Relaxed structures from a DFT study of the aqueous cleavage of the Ge-O bond of GeF3-OSiH3 (a cluster model of SiGe's oxide) by H3PO4; 3 further explicit waters

They can include metastable forms and fragments. Learned potentials proposed many of the starting structures.

The products' complex (3 F, 1 Ge, 12 H, 8 O, 1 P and 1 Si atoms, singlet), relaxed in B3LYP-D4 in a continuum of water:
26
pbc="F F F"
F 2.975 0.797 -1.225
Ge 1.365 0.124 -1.796
F -0.272 -0.443 -2.369
F 1.631 0.883 -3.366
O 0.683 -1.923 1.022
Si -0.71 -2.762 1.386
O 2.104 2.639 0.713
P 0.902 1.63 0.873
O -0.24 2.338 1.514
O 0.489 1.096 -0.533
O 1.479 0.436 1.698
O -2.569 2.013 0.583
O -2.588 0.11 -1.036
O 1.831 -1.563 -1.435
H -0.441 -4.22 1.408
H -1.769 -2.476 0.388
H -1.118 -2.289 2.726
H 2.827 2.276 0.161
H 1.119 -0.492 1.492
H -1.727 -0.063 -1.48
H -2.548 1.208 -0.108
H -1.617 2.166 0.963
H -2.813 -0.715 -0.577
H -2.836 2.818 0.104
H 1.067 -1.969 0.111
H 2.777 -1.619 -1.217

An intermediate (3 F, 1 Ge, 12 H, 8 O, 1 P and 1 Si atoms, singlet), relaxed in B3LYP-D4 in a continuum of water:
26
pbc="F F F"
F 2.593 1.496 -0.878
Ge 0.886 1.153 -0.382
F 0.2 1.577 -2.017
F 0.702 2.849 0.202
O 1.084 -0.639 -0.797
Si 2.452 -1.446 -1.278
O -2.334 -0.65 1.748
P -1.872 -0.321 0.301
O -3.173 0.047 -0.444
O -1.218 -1.578 -0.346
O -0.873 0.828 0.293
O -2.507 1.269 -2.573
O 1.578 0.712 1.461
O -0.079 -0.657 3.101
H 3.534 -1.317 -0.275
H 2.931 -0.962 -2.593
H 2.056 -2.87 -1.393
H -1.547 -0.725 2.379
H -2.984 0.522 -1.351
H -0.245 -1.375 -0.6
H -1.541 1.408 -2.454
H -2.593 0.729 -3.376
H 1.849 1.501 1.963
H 0.953 0.2 2.055
H -0.124 -0.21 3.963
H 0.274 -1.543 3.291

An intermediate (3 F, 1 Ge, 12 H, 8 O, 1 P and 1 Si atoms, singlet), relaxed in B3LYP-D4 in a continuum of water:
26
pbc="F F F"
F 0.119 1.834 -2.188
Ge 0.585 1.794 -0.406
F 1.659 3.164 -0.673
F 1.188 1.716 1.332
O -1.074 2.036 0.136
Si -2.504 2.239 -0.684
O -0.754 -1.236 -1.256
P 0.793 -1.089 -1.479
O 0.916 -0.697 -3.003
O 1.272 0.129 -0.618
O 1.599 -2.295 -1.18
O 2.38 -2.33 1.431
O -1.501 -1.285 1.286
O 0.795 -0.647 2.399
H -3.544 2.397 0.359
H -2.813 1.058 -1.521
H -2.46 3.454 -1.532
H 1.004 0.261 2.043
H 0.588 0.21 -3.181
H 3.308 -2.052 1.495
H 1.493 -1.331 1.996
H -0.11 -0.894 2.022
H -1.062 -1.289 -0.301
H -2.202 -0.635 1.469
H -1.853 -2.139 1.589
H 2.177 -2.372 0.461

An intermediate (3 F, 1 Ge, 12 H, 8 O, 1 P and 1 Si atoms, singlet), relaxed in B3LYP-D4 in a continuum of water:
26
pbc="F F F"
F 2.492 1.453 -0.831
Ge 0.786 1.263 -0.282
F 0.11 1.641 -1.925
F 0.674 2.971 0.243
O 0.984 -0.608 -0.806
Si 2.298 -1.374 -1.552
O -2.29 -0.582 1.917
P -1.864 -0.308 0.433
O -3.206 0.129 -0.227
O -1.218 -1.502 -0.224
O -0.896 0.903 0.428
O -2.616 1.36 -2.414
O 1.511 0.802 1.508
O 0.115 -0.817 3.077
H 3.461 -1.329 -0.644
H 2.588 -0.711 -2.838
H 1.842 -2.765 -1.761
H -1.486 -0.741 2.492
H -3.058 0.594 -1.13
H 0.071 -1.135 -0.612
H -1.646 1.482 -2.326
H -2.736 0.826 -3.215
H 0.995 0.154 2.085
H 2.45 0.549 1.533
H 0.191 -0.524 4.001
H 0.449 -1.73 3.07

An intermediate (3 F, 1 Ge, 12 H, 8 O, 1 P and 1 Si atoms, singlet), relaxed in B3LYP-D4 in a continuum of water:
26
pbc="F F F"
F -1.354 2.67 -0.476
Ge -1.053 0.902 -0.209
F -2.091 0.948 1.263
F -2.458 0.357 -1.24
O 0.494 1.471 0.92
Si 0.996 3.076 1.195
O 1.12 -1.432 -1.434
P 0.255 -2.004 -0.28
O 1.175 -2.595 0.827
O -0.627 -0.895 0.288
O -0.59 -3.208 -0.753
O 1.993 -0.393 2.052
O -2.657 -2.323 -1.942
O 0.135 0.835 -1.648
H 2.186 2.937 2.061
H 1.345 3.698 -0.095
H -0.082 3.805 1.887
H 0.801 -0.452 -1.663
H 1.038 0.737 1.354
H -2.641 -1.361 -1.74
H 2.933 -0.174 1.93
H -1.436 -2.918 -1.285
H -2.61 -2.385 -2.91
H 1.607 -1.864 1.369
H -0.335 0.976 -2.486
H 1.855 -0.407 3.015

A reactant or product on its own (3 F, 1 Ge, 2 H, 4 O and 1 P atoms, singlet), relaxed in B3LYP-D4 in a continuum of water:
11
pbc="F F F"
O 0.505 -1.945 0.152
P 0.206 -0.859 -0.787
O -0.91 -1.105 -1.867
O 1.455 -0.455 -1.644
O -0.282 0.481 -0.059
Ge -0.152 1.064 1.581
F 1.416 0.829 2.254
F -0.486 2.751 1.56
F -1.296 0.314 2.627
H -1.793 -1.346 -1.53
H 1.338 0.269 -2.286
